Relaxed structures: Pa-3 PdAs2(100) on I4/mmm Pt2Si(100)

2 cells of PdAs2(100) on 3 of Pt2Si(100), with [010] along [001]; the film is strained by −0.9% and −1.7% in the plane and +1.0% along its normal. The learned potential PET-MAD placed the film on the substrate, for up to three pairs of terminations. DFT then relaxed up to 6 Å on each side of the interface, with the rest of the substrate held and the rest of the film rigid, and the same atoms of each slab alone.

The interface (32 As, 16 Pd, 36 Pt and 18 Si atoms), relaxed in r2SCAN+rVV10:
102
Lattice="0 5.9544 0 -11.8137 0 0 0 0 35.84" pbc="T T F"
Si -9.845 2.977 6.747
Si -5.907 2.977 6.747
Si -1.97 2.977 6.747
Pt -7.878 1.571 6.819
Pt -3.94 1.571 6.819
Pt -0.002 1.571 6.819
Pt -7.878 4.379 6.825
Pt -3.94 4.379 6.825
Pt -0.002 4.379 6.825
Si -7.876 0.001 8.641
Si -3.938 0.001 8.641
Si 0 0.001 8.641
Pt -9.845 1.473 8.762
Pt -5.907 1.473 8.762
Pt -1.969 1.473 8.762
Pt -9.846 4.484 8.764
Pt -5.908 4.484 8.764
Pt -1.97 4.484 8.764
Pt -7.876 1.482 10.702
Pt -3.938 1.482 10.702
Pt 0 1.482 10.702
Si -9.844 2.978 10.694
Si -5.906 2.978 10.694
Si -1.968 2.978 10.694
Pt -7.876 4.475 10.702
Pt -3.938 4.475 10.702
Pt 0 4.475 10.702
Si -11.803 0.007 12.67
Pt -9.836 1.49 12.665
Pt -5.927 1.478 12.657
Pt -1.964 1.503 12.692
Pt -9.845 4.455 12.674
Pt -5.911 4.453 12.666
Pt -1.95 4.475 12.663
Si -7.883 5.943 12.658
Si -3.938 5.953 12.658
Pt -11.77 1.507 14.632
Pt -7.89 1.477 14.629
Pt -3.979 1.493 14.594
Pt -7.874 4.438 14.614
Pt -3.925 4.422 14.583
Pt -11.796 4.47 14.635
Si -5.923 2.946 14.667
Si -9.834 2.962 14.698
Si -1.95 3.014 14.689
Pt -2.009 1.444 16.506
Si -3.947 5.941 16.526
Si -11.789 0.068 16.626
Pt -5.949 1.4 16.64
Pt -5.882 4.433 16.589
Pt -9.853 4.5 16.618
Pt -1.935 4.578 16.626
Si -7.86 5.853 16.566
Pt -9.759 1.468 16.715
As -7.729 2.116 18.425
As -1.729 2.23 18.73
As -10.596 3.648 18.736
As -4.759 3.724 18.664
Pd -11.292 1.413 19.313
Pd -8.375 4.416 19.289
Pd -2.499 4.439 19.347
Pd -5.443 1.477 19.362
As -9.006 0.73 19.996
As -3.173 0.767 19.999
As -6.115 5.146 20.024
As -0.237 5.133 19.986
As -0.217 2.12 21.623
As -6.131 2.173 21.612
As -9.088 3.733 21.59
As -3.181 3.738 21.637
Pd -8.387 1.446 22.317
Pd -2.495 1.443 22.327
Pd -11.356 4.429 22.309
Pd -5.448 4.448 22.342
As -10.661 0.752 23.029
As -4.771 0.781 23.026
As -7.72 5.115 23.015
As -1.811 5.114 23.036
As -7.692 2.152 24.634
As -1.786 2.152 24.634
As -10.643 3.732 24.63
As -4.736 3.732 24.63
Pd -11.334 1.46 25.344
Pd -5.427 1.46 25.344
Pd -8.381 4.426 25.345
Pd -2.474 4.426 25.345
As -9.06 0.761 26.045
As -3.153 0.761 26.045
As -6.106 5.121 26.044
As -0.199 5.121 26.044
As -6.037 2.119 27.767
As -0.13 2.119 27.767
As -8.995 3.767 27.766
As -3.088 3.767 27.766
Pd -8.344 1.415 28.291
Pd -2.437 1.415 28.291
Pd -11.302 4.471 28.289
Pd -5.396 4.471 28.289
As -10.531 0.698 29.098
As -4.624 0.698 29.098
As -7.583 5.186 29.099
As -1.676 5.186 29.099

The strained slab of Pa-3 PdAs2(100) alone (32 As and 16 Pd atoms), relaxed in r2SCAN+rVV10:
48
Lattice="0 5.9544 0 -11.8137 0 0 0 0 24" pbc="T T F"
As -7.444 2.178 6.766
As -1.537 2.178 6.766
As -10.397 3.659 6.766
As -4.49 3.659 6.766
Pd -11.181 1.454 7.606
Pd -5.274 1.454 7.606
Pd -8.228 4.383 7.605
Pd -2.321 4.383 7.605
As -8.88 0.78 8.098
As -2.973 0.78 8.098
As -5.926 5.057 8.097
As -0.02 5.057 8.097
As -6.133 2.119 9.781
As -0.227 2.119 9.781
As -9.086 3.717 9.78
As -3.179 3.717 9.78
Pd -8.388 1.415 10.49
Pd -2.481 1.415 10.49
Pd -11.341 4.422 10.488
Pd -5.435 4.422 10.488
As -10.662 0.743 11.188
As -4.755 0.743 11.188
As -7.708 5.093 11.188
As -1.801 5.093 11.188
As -7.684 2.127 12.804
As -1.778 2.127 12.804
As -10.635 3.707 12.8
As -4.728 3.707 12.8
Pd -11.326 1.435 13.513
Pd -5.42 1.435 13.513
Pd -8.373 4.401 13.514
Pd -2.466 4.401 13.514
As -9.052 0.736 14.215
As -3.145 0.736 14.215
As -6.098 5.096 14.213
As -0.191 5.096 14.213
As -6.029 2.094 15.936
As -0.122 2.094 15.936
As -8.987 3.741 15.936
As -3.08 3.741 15.936
Pd -8.336 1.39 16.46
Pd -2.429 1.39 16.46
Pd -11.295 4.446 16.459
Pd -5.388 4.446 16.459
As -10.523 0.673 17.268
As -4.616 0.673 17.268
As -7.575 5.161 17.269
As -1.668 5.161 17.269
